Relaxed structures from a DFT study of Cl2 adsorbed on a free monolayer of h-BN

They can include metastable forms and reference structures, such as a clean host or a free molecule. Learned potentials proposed many of the starting structures, and made any amorphous part.

A slab (B25Cl2N25), relaxed in r2SCAN+rVV10 with the first atom held:
52
Lattice="12.5026 0 0 -6.2513 10.8276 0 0 0 17" pbc="T T F"
B 0 1.444 5.028
N 1.25 0.729 5.025
N 3.75 0.73 5.03
N 6.251 0.73 5.022
N 8.752 0.73 5.013
N 11.252 0.729 5.011
B 2.501 1.451 5.031
B 5.001 1.452 5.027
B 7.501 1.452 5.015
B 10.001 1.452 5.009
N 2.501 2.896 5.031
N 5.001 2.895 5.025
N 7.501 2.895 5.011
N 10.001 2.896 4.998
B -1.257 3.621 5.015
B 1.256 3.621 5.035
B 3.752 3.618 5.029
B 6.251 3.617 5.019
B 8.75 3.618 5.005
N -1.251 5.061 5.003
N 1.25 5.061 5.023
N 3.751 5.061 5.027
N 6.251 5.061 5.019
N 8.751 5.061 5.006
B -2.502 5.784 5.008
B -0.001 5.783 5.018
B 2.501 5.784 5.026
B 5.001 5.783 5.024
B 7.501 5.783 5.015
N -2.501 7.227 5.014
N 0 7.226 5.02
N 2.5 7.226 5.023
N 5.001 7.226 5.022
N 7.501 7.226 5.017
B -3.751 7.948 5.018
B -1.251 7.948 5.019
B 1.25 7.948 5.023
B 3.751 7.948 5.022
B 6.251 7.948 5.021
N -3.751 9.392 5.023
N -1.251 9.392 5.023
N 1.25 9.392 5.021
N 3.751 9.392 5.018
N 6.251 9.392 5.02
B -5.001 10.112 5.023
B -2.501 10.114 5.026
B 0 10.114 5.023
B 2.5 10.114 5.018
B 5.001 10.112 5.017
N -0.001 2.895 5.051
Cl -0.206 2.956 7.813
Cl -0.458 3.03 9.814

A slab (B25Cl2N25), relaxed in r2SCAN+rVV10 with the first atom held:
52
Lattice="12.5026 0 0 -6.2513 10.8276 0 0 0 17" pbc="T T F"
B 0 1.444 5.028
N 1.25 0.722 5.038
N 11.252 0.721 5.034
B 2.5 1.444 5.043
B 10.002 1.444 5.042
N 0 2.887 5.011
N 2.5 2.887 5.038
N 10.003 2.887 5.042
B -1.25 3.609 5.031
B 1.25 3.609 5.027
B 3.75 3.609 5.049
N -1.25 5.053 5.041
N 1.251 5.053 5.033
B 0 5.774 5.041
B 2.501 5.774 5.044
B -5.001 10.106 5.049
B 5.001 10.106 5.045
N 3.751 0.722 5.053
N 6.251 0.722 5.058
N 8.752 0.722 5.053
B 5.001 1.444 5.056
B 7.502 1.444 5.056
N 5.001 2.887 5.056
N 7.502 2.887 5.057
B 6.251 3.609 5.058
B 8.752 3.609 5.053
N 3.751 5.053 5.051
N 6.252 5.053 5.059
N 8.752 5.053 5.055
B -2.5 5.774 5.052
B 5.001 5.774 5.056
B 7.502 5.774 5.058
N -2.5 7.218 5.057
N 0 7.218 5.052
N 2.501 7.218 5.052
N 5.001 7.218 5.056
N 7.502 7.218 5.059
B -3.751 7.94 5.058
B -1.25 7.94 5.056
B 1.25 7.94 5.053
B 3.751 7.94 5.054
B 6.252 7.94 5.056
N -3.751 9.384 5.056
N -1.25 9.384 5.058
N 1.25 9.384 5.056
N 3.751 9.384 5.053
N 6.251 9.384 5.052
B -2.501 10.106 5.056
B 0 10.106 5.058
B 2.5 10.106 5.053
Cl -0.426 2.008 8.373
Cl 0.519 3.761 8.364

A slab (B25Cl2N25), relaxed in r2SCAN+rVV10 with the first atom held:
52
Lattice="12.5026 0 0 -6.2513 10.8276 0 0 0 17" pbc="T T F"
B 0 1.444 5.028
N 1.25 0.722 5.037
N 3.751 0.722 5.037
N 6.252 0.722 5.028
N 8.752 0.721 5.01
N 11.252 0.722 5.022
B 2.501 1.444 5.037
B 5.001 1.444 5.033
B 7.502 1.444 5.016
B 10.002 1.444 5.007
N 0 2.888 5.021
N 2.501 2.887 5.036
N 5.002 2.887 5.032
N 7.502 2.887 5.013
N 10.003 2.887 4.987
B -1.25 3.609 5.006
B 1.25 3.609 5.029
B 3.751 3.609 5.035
B 6.252 3.609 5.025
B 8.753 3.609 5.003
N -1.25 5.053 5.009
N 1.251 5.053 5.029
N 3.751 5.053 5.034
N 6.252 5.053 5.028
N 8.752 5.053 5.013
B -2.5 5.774 5.016
B 0 5.775 5.021
B 2.501 5.775 5.032
B 5.002 5.775 5.033
B 7.502 5.774 5.025
N -2.5 7.218 5.027
N 0 7.218 5.028
N 2.501 7.218 5.032
N 5.001 7.218 5.034
N 7.502 7.218 5.032
B -3.751 7.94 5.032
B -1.25 7.94 5.029
B 1.251 7.94 5.03
B 3.751 7.94 5.032
B 6.252 7.94 5.035
N -3.751 9.384 5.037
N -1.25 9.384 5.032
N 1.251 9.384 5.028
N 3.751 9.384 5.029
N 6.252 9.384 5.036
B -5.001 10.106 5.037
B -2.5 10.106 5.036
B 0 10.106 5.029
B 2.501 10.106 5.022
B 5.001 10.106 5.03
Cl 9.417 2.084 8.344
Cl -2.056 3.787 8.344

A slab (B25Cl2N25), relaxed in r2SCAN+rVV10 with the first atom held:
52
Lattice="12.5026 0 0 -6.2513 10.8276 0 0 0 17" pbc="T T F"
B 0 1.444 5.028
N 1.25 0.721 5.021
N 3.75 0.722 5.041
N 6.251 0.722 5.048
N 8.752 0.722 5.048
N 11.252 0.722 5.039
B 2.5 1.444 5.031
B 5.001 1.444 5.046
B 7.501 1.444 5.049
B 10.002 1.444 5.044
N 0 2.887 5.018
N 2.5 2.888 5.029
N 5 2.888 5.046
N 7.501 2.888 5.05
N 10.002 2.888 5.044
B -1.25 3.609 5.032
B 1.25 3.61 5.018
B 3.75 3.609 5.038
B 6.251 3.609 5.048
B 8.752 3.609 5.047
N -1.25 5.053 5.032
N 1.25 5.054 5.01
N 3.75 5.053 5.036
N 6.251 5.053 5.046
N 8.752 5.053 5.045
B -2.501 5.775 5.04
B 0 5.774 5.024
B 2.5 5.775 5.026
B 5.001 5.775 5.042
B 7.501 5.775 5.045
N -2.501 7.218 5.041
N 0 7.219 5.035
N 2.5 7.219 5.034
N 5.001 7.218 5.042
N 7.501 7.218 5.043
B -3.751 7.94 5.041
B -1.251 7.94 5.039
B 1.25 7.941 5.036
B 3.751 7.94 5.04
B 6.251 7.94 5.041
N -3.751 9.384 5.038
N -1.251 9.384 5.043
N 1.25 9.384 5.043
N 3.751 9.384 5.043
N 6.251 9.384 5.039
B -5.001 10.106 5.031
B -2.501 10.106 5.04
B 0 10.106 5.045
B 2.5 10.106 5.045
B 5.001 10.106 5.04
Cl 0.95 1.945 8.371
Cl 0.713 3.92 8.396
